Relaxed structures: P63/mmc Cd(0001) on I-42m Zr3GeO8(101)

8 cells of Cd(0001) on 2 of Zr3GeO8(101), with [1-100] along [010]; the film is strained by −2.8% and −3.0% in the plane and +6.3% along its normal. The learned potential PET-MAD placed the film on the substrate, for up to three pairs of terminations. DFT then relaxed up to 6 Å on each side of the interface, with the rest of the substrate held and the rest of the film rigid, and the same atoms of each slab alone.

The interface (Cd40Ge8O64Zr24), relaxed in r2SCAN+rVV10:
136
Lattice="5.0088 0 0 0 11.5923 0 0 0 44.8" pbc="T T F"
O 1.464 1.524 6.606
O 3.969 7.32 6.606
O 0.948 4.842 6.939
O 3.452 10.638 6.939
Zr 0.29 3.009 7.269
Zr 2.795 8.805 7.269
O 3.689 4.409 7.942
O 1.185 10.205 7.942
Zr 2.461 0.457 7.972
Zr 4.965 6.253 7.972
O 4.074 1.756 8.436
O 1.57 7.552 8.436
O 1.435 2.845 8.897
O 3.939 8.641 8.897
Ge 2.606 4.138 9.296
Ge 0.102 9.935 9.296
O 1.526 0.383 9.863
O 1.478 5.363 9.853
O 4.031 6.179 9.863
O 3.982 11.159 9.853
Zr 4.998 1.646 10.375
Zr 2.494 7.442 10.375
O 3.621 3.606 10.627
O 1.116 9.402 10.627
O 0.963 3.163 11.403
O 3.467 8.959 11.403
Zr 0.015 5.104 11.53
Zr 2.519 10.9 11.53
O 3.488 1.228 11.682
O 0.983 7.024 11.682
O 1.069 0.769 12.407
O 3.573 6.565 12.407
Zr 2.504 2.743 12.647
Zr 0 8.539 12.647
O 4.023 4.027 13.124
O 1.519 9.823 13.124
O 1.435 4.875 13.217
O 3.94 10.671 13.217
Ge 0 0.386 13.776
Ge 2.504 6.182 13.776
O 3.94 1.693 14.335
O 1.435 7.489 14.335
O 1.519 2.541 14.428
O 4.023 8.337 14.428
Zr 0 3.825 14.905
Zr 2.504 9.621 14.905
O 1.069 0.003 15.145
O 3.573 5.799 15.145
O 0.986 5.339 15.864
O 3.49 11.135 15.864
Zr 2.504 1.468 16.035
Zr 0 7.264 16.035
O 3.49 3.392 16.205
O 0.986 9.188 16.205
O 1.069 2.933 16.924
O 3.573 8.729 16.924
Zr 2.504 4.907 17.164
Zr 0 10.703 17.164
O 1.519 0.395 17.641
O 4.023 6.191 17.641
O 3.94 1.243 17.734
O 1.435 7.039 17.734
Ge 0 2.55 18.293
Ge 2.504 8.346 18.293
O 3.932 3.835 18.859
O 1.436 9.646 18.854
O 1.505 4.73 18.954
O 4.019 10.541 18.977
Zr 2.485 0.24 19.433
Zr 4.995 6.034 19.432
O 1.154 2.147 19.569
O 3.655 7.949 19.567
O 3.528 1.713 20.482
Zr 2.477 3.627 20.535
O 1.02 7.53 20.451
Zr 4.992 9.438 20.542
O 3.485 5.524 20.711
O 1.007 11.324 20.742
O 1.047 5.08 21.475
O 3.598 10.873 21.567
Zr 4.966 1.117 21.815
Zr 2.459 6.928 21.773
O 1.375 2.546 22.048
O 3.894 8.335 22.014
O 3.686 3.562 22.465
O 1.205 9.344 22.485
Ge 0.009 4.693 22.877
Ge 2.546 10.451 22.959
O 4.098 6.142 23.341
O 1.665 0.343 23.395
O 1.59 6.983 23.572
O 4.155 1.283 23.652
Zr 2.425 2.275 23.749
Zr 4.91 8.064 23.721
O 1.043 4.055 24.151
O 3.541 9.705 24.197
Cd 2.255 5.558 25.63
Cd 4.769 1.125 26.095
Cd 4.703 4.008 26.362
Cd 2.233 8.344 26.506
Cd 4.774 9.854 26.568
Cd 4.698 6.886 26.731
Cd 2.256 11.305 26.65
Cd 2.235 2.611 26.856
Cd 0.657 5.346 29.027
Cd 3.13 9.702 29.262
Cd 3.124 1.023 29.441
Cd 0.595 2.488 29.423
Cd 3.135 3.95 29.506
Cd 3.119 6.807 29.505
Cd 0.625 8.246 29.505
Cd 0.615 11.165 29.553
Cd 4.784 1.033 32.339
Cd 2.28 2.482 32.339
Cd 4.784 3.931 32.339
Cd 2.28 5.38 32.339
Cd 4.784 6.829 32.339
Cd 2.28 8.278 32.339
Cd 4.784 9.727 32.339
Cd 2.28 11.176 32.339
Cd 3.116 1.027 35.283
Cd 0.611 2.476 35.283
Cd 3.116 3.925 35.283
Cd 0.611 5.374 35.283
Cd 3.116 6.823 35.283
Cd 0.611 8.272 35.283
Cd 3.116 9.722 35.283
Cd 0.611 11.171 35.283
Cd 4.786 1.031 38.229
Cd 2.281 2.48 38.229
Cd 4.786 3.929 38.229
Cd 2.281 5.378 38.229
Cd 4.786 6.827 38.229
Cd 2.281 8.276 38.229
Cd 4.786 9.726 38.229
Cd 2.281 11.175 38.229

The strained slab of P63/mmc Cd(0001) alone (Cd40), relaxed in r2SCAN+rVV10:
40
Lattice="5.0088 0 0 0 11.5923 0 0 0 25.6" pbc="T T F"
Cd 2.341 2.345 6.915
Cd 2.342 5.239 6.931
Cd 4.846 6.691 6.935
Cd 2.344 8.14 6.947
Cd 2.342 11.038 6.927
Cd 4.846 0.894 6.971
Cd 4.843 3.791 6.969
Cd 4.849 9.589 6.975
Cd 0.68 5.24 9.838
Cd 3.183 0.891 9.882
Cd 0.681 2.341 9.852
Cd 3.183 3.788 9.918
Cd 3.183 6.686 9.895
Cd 0.678 8.134 9.875
Cd 3.182 9.585 9.87
Cd 0.679 11.035 9.893
Cd 4.853 0.88 12.795
Cd 2.349 2.329 12.795
Cd 4.853 3.778 12.795
Cd 2.349 5.227 12.795
Cd 4.853 6.676 12.795
Cd 2.349 8.125 12.795
Cd 4.853 9.574 12.795
Cd 2.349 11.023 12.795
Cd 3.185 0.875 15.739
Cd 0.68 2.324 15.739
Cd 3.185 3.773 15.739
Cd 0.68 5.222 15.739
Cd 3.185 6.671 15.739
Cd 0.68 8.12 15.739
Cd 3.185 9.569 15.739
Cd 0.68 11.018 15.739
Cd 4.854 0.878 18.685
Cd 2.35 2.328 18.685
Cd 4.854 3.777 18.685
Cd 2.35 5.226 18.685
Cd 4.854 6.675 18.685
Cd 2.35 8.124 18.685
Cd 4.854 9.573 18.685
Cd 2.35 11.022 18.685

The interface (Cd40Ge8O64Zr24), relaxed in r2SCAN+rVV10:
136
Lattice="5.0088 0 0 0 11.5923 0 0 0 44.8" pbc="T T F"
O 3.509 4.927 6.528
O 1.005 10.723 6.528
Zr 2.336 0.657 7.115
O 4.05 1.69 7.085
Zr 4.84 6.453 7.115
O 1.545 7.486 7.085
O 1.604 2.637 7.299
O 4.109 8.433 7.299
Ge 2.518 4.108 7.732
Ge 0.013 9.904 7.732
O 1.154 5.179 8.246
O 3.659 10.975 8.246
O 1.376 0.505 8.803
O 3.88 6.301 8.803
Zr 4.896 1.923 8.866
Zr 2.392 7.719 8.866
O 3.584 3.72 9.137
O 1.079 9.516 9.137
O 0.989 3.226 10.026
O 3.494 9.022 10.026
Zr 4.998 5.121 10.248
Zr 2.494 10.917 10.248
O 3.561 1.243 10.27
O 1.056 7.04 10.27
O 1.225 0.784 11.257
Zr 2.47 2.7 11.335
O 3.729 6.58 11.257
Zr 4.975 8.496 11.335
O 4.023 4.027 11.812
O 1.519 9.823 11.812
O 1.435 4.875 11.904
O 3.94 10.671 11.904
Ge 0 0.386 12.463
Ge 2.504 6.182 12.463
O 3.94 1.693 13.023
O 1.435 7.489 13.023
O 1.519 2.541 13.115
O 4.023 8.337 13.115
Zr 0 3.825 13.593
Zr 2.504 9.621 13.593
O 1.069 0.003 13.832
O 3.573 5.799 13.832
O 0.986 5.339 14.551
O 3.49 11.135 14.551
Zr 2.504 1.468 14.722
Zr 0 7.264 14.722
O 3.49 3.392 14.893
O 0.986 9.188 14.893
O 1.069 2.933 15.612
O 3.573 8.729 15.612
Zr 2.504 4.907 15.851
Zr 0 10.703 15.851
O 1.519 0.395 16.329
O 4.023 6.191 16.329
O 3.94 1.243 16.421
O 1.435 7.039 16.421
Ge 0 2.55 16.981
Ge 2.504 8.346 16.981
O 3.94 3.857 17.54
O 1.435 9.653 17.54
O 1.519 4.705 17.632
O 4.023 10.501 17.632
Zr 2.504 0.193 18.11
Zr 0 5.989 18.11
O 1.069 2.167 18.349
O 3.573 7.963 18.349
O 3.49 1.707 19.081
O 0.993 7.497 19.071
Zr 2.515 3.633 19.231
Zr 0.008 9.424 19.223
O 3.475 5.568 19.374
O 0.959 11.363 19.354
O 1.103 5.128 20.141
O 3.598 10.91 20.125
Zr 5.003 1.273 20.39
Zr 2.491 7.07 20.397
O 1.513 2.57 20.865
O 3.97 3.388 20.937
O 4.033 8.341 20.855
O 1.473 9.161 20.915
Ge 0.077 4.641 21.491
Ge 2.564 10.434 21.473
O 1.393 0.112 21.871
O 3.937 5.927 21.926
O 4.046 1.157 22.299
O 1.574 6.957 22.329
Zr 2.483 2.511 22.7
Zr 4.989 8.281 22.689
O 1.199 4.34 22.813
O 3.689 10.113 22.787
Zr 2.736 5.733 23.594
Zr 0.19 11.522 23.552
O 0.988 9.697 23.736
O 3.478 3.894 23.783
O 1.426 1.501 24.048
O 3.939 7.343 24.105
Cd 1.406 9.892 26.249
Cd 3.873 8.432 26.274
Cd 1.415 1.261 26.427
Cd 3.908 2.735 26.362
Cd 3.903 11.367 26.584
Cd 1.369 4.159 26.655
Cd 1.364 7.042 26.752
Cd 3.877 5.575 26.931
Cd 2.221 11.378 29.277
Cd 2.234 2.669 29.419
Cd 4.737 9.931 29.356
Cd 4.738 1.223 29.474
Cd 4.73 7.055 29.517
Cd 4.736 4.115 29.605
Cd 2.22 5.582 29.592
Cd 2.235 8.507 29.564
Cd 1.39 1.24 32.423
Cd 3.895 2.689 32.423
Cd 1.39 4.139 32.423
Cd 3.895 5.588 32.423
Cd 1.39 7.037 32.423
Cd 3.895 8.486 32.423
Cd 1.39 9.935 32.423
Cd 3.895 11.384 32.423
Cd 4.731 1.235 35.368
Cd 2.226 2.684 35.368
Cd 4.731 4.133 35.368
Cd 2.226 5.582 35.368
Cd 4.731 7.031 35.368
Cd 2.226 8.48 35.368
Cd 4.731 9.929 35.368
Cd 2.226 11.378 35.368
Cd 1.391 1.239 38.313
Cd 3.896 2.688 38.313
Cd 1.391 4.137 38.313
Cd 3.896 5.586 38.313
Cd 1.391 7.035 38.313
Cd 3.896 8.484 38.313
Cd 1.391 9.933 38.313
Cd 3.896 11.382 38.313

The interface (Cd40Ge8O64Zr24), relaxed in r2SCAN+rVV10:
136
Lattice="5.0088 0 0 0 11.5923 0 0 0 44.8" pbc="T T F"
O 1.061 2.664 6.527
O 3.565 8.46 6.527
Ge 2.06 3.693 7.464
Ge 4.564 9.489 7.464
O 1.581 5.371 7.649
O 4.086 11.168 7.649
O 1.59 0.328 7.732
O 4.095 6.124 7.732
Zr 0.092 1.469 8.067
O 3.669 3.428 8.086
Zr 2.596 7.265 8.067
O 1.165 9.224 8.086
O 1.115 3.191 9.036
O 3.619 8.987 9.036
Zr 4.99 5.171 9.196
Zr 2.485 10.967 9.196
O 3.522 1.213 9.492
O 1.017 7.009 9.492
O 1.047 0.801 10.168
O 3.552 6.597 10.168
Zr 2.562 2.693 10.466
Zr 0.058 8.489 10.466
O 4.063 4.005 10.81
O 1.558 9.801 10.81
O 1.45 4.852 11.01
O 3.954 10.649 11.01
Ge 4.995 0.372 11.529
Ge 2.491 6.168 11.529
O 3.94 1.693 12.094
O 1.435 7.489 12.094
O 1.519 2.541 12.186
O 4.023 8.337 12.186
Zr 0 3.825 12.664
Zr 2.504 9.621 12.664
O 1.069 0.003 12.903
O 3.573 5.799 12.903
O 0.986 5.339 13.622
O 3.49 11.135 13.622
Zr 2.504 1.468 13.793
Zr 0 7.264 13.793
O 3.49 3.392 13.964
O 0.986 9.188 13.964
O 1.069 2.933 14.683
O 3.573 8.729 14.683
Zr 2.504 4.907 14.922
Zr 0 10.703 14.922
O 1.519 0.395 15.4
O 4.023 6.191 15.4
O 3.94 1.243 15.492
O 1.435 7.039 15.492
Ge 0 2.55 16.052
Ge 2.504 8.346 16.052
O 3.94 3.857 16.611
O 1.435 9.653 16.611
O 1.519 4.705 16.703
O 4.023 10.501 16.703
Zr 2.504 0.193 17.181
Zr 0 5.989 17.181
O 1.069 2.167 17.421
O 3.573 7.963 17.421
O 3.49 1.707 18.139
O 0.986 7.503 18.139
Zr 2.504 3.632 18.31
Zr 0 9.428 18.31
O 3.49 5.556 18.481
O 0.986 11.353 18.481
O 1.04 5.098 19.173
O 3.537 10.873 19.153
Zr 0.043 1.308 19.421
Zr 2.534 7.09 19.439
O 1.54 2.57 19.919
O 4.04 8.358 19.925
O 3.912 3.447 20.078
O 1.41 9.221 20.054
Ge 4.945 4.815 20.525
Ge 2.431 10.597 20.5
O 1.302 0.251 21.045
O 3.865 1.063 21.099
O 3.813 6.058 21.076
O 1.377 6.866 21.165
Zr 2.549 2.518 21.772
Zr 0.021 8.286 21.765
O 1.002 4.299 21.873
O 3.489 10.095 21.862
Zr 4.792 0.181 22.725
O 3.427 4.158 22.838
Zr 2.244 5.973 22.826
O 0.925 9.935 22.765
O 1.095 1.891 23.067
O 3.624 7.685 23.104
O 3.662 1.726 23.531
O 1.204 7.576 23.638
Zr 0.006 3.435 23.797
Zr 2.526 9.264 23.752
O 1.221 4.939 24.303
O 3.819 10.774 24.294
Cd 2.896 0.831 25.683
Cd 0.557 7.835 26.017
Cd 0.527 10.74 26.255
Cd 0.631 5.014 26.631
Cd 3.115 3.512 26.743
Cd 0.542 2.003 26.827
Cd 3.152 6.438 26.785
Cd 3.032 9.265 26.884
Cd 4.016 11.071 28.842
Cd 1.462 6.659 29.345
Cd 1.483 3.721 29.408
Cd 1.516 0.8 29.605
Cd 3.989 2.246 29.586
Cd 3.984 8.133 29.648
Cd 1.463 9.562 29.57
Cd 3.99 5.18 29.659
Cd 3.147 0.795 32.408
Cd 0.643 2.244 32.408
Cd 3.147 3.693 32.408
Cd 0.643 5.142 32.408
Cd 3.147 6.591 32.408
Cd 0.643 8.04 32.408
Cd 3.147 9.489 32.408
Cd 0.643 10.938 32.408
Cd 1.478 0.789 35.352
Cd 3.983 2.238 35.352
Cd 1.478 3.687 35.352
Cd 3.983 5.136 35.352
Cd 1.478 6.585 35.352
Cd 3.983 8.034 35.352
Cd 1.478 9.483 35.352
Cd 3.983 10.932 35.352
Cd 3.148 0.793 38.298
Cd 0.644 2.242 38.298
Cd 3.148 3.691 38.298
Cd 0.644 5.14 38.298
Cd 3.148 6.589 38.298
Cd 0.644 8.039 38.298
Cd 3.148 9.488 38.298
Cd 0.644 10.937 38.298
